Relaxed point defects in TbTh2Al6 (P6/mmm)

Each is one defect in a periodic cell, named by the atoms that it adds and removes. Nearby atoms may have rearranged, and its site needn't be the most stable one. Unless it was free, the lattice is the bulk crystal's, which may come from another functional.

One interstitial H atom (Al6HTbTh2), relaxed in r2SCAN with the lattice free:
10
Lattice="2.2031 3.8159 0.0001 2.2031 -3.8159 -0.0001 0 0.0004 -12.1589" pbc="T T T"
Al 2.312 -1.207 -10.365
Al 2.312 1.337 -10.402
H 2.312 1.337 -8.492
Th 0.109 0.065 -8.236
Al 2.312 -1.207 -6.136
Al 2.312 1.337 -6.038
Th 0.109 0.065 -4.047
Al 2.312 -1.207 -1.972
Al 2.312 1.337 -1.949
Tb 0.109 0.065 -0.037
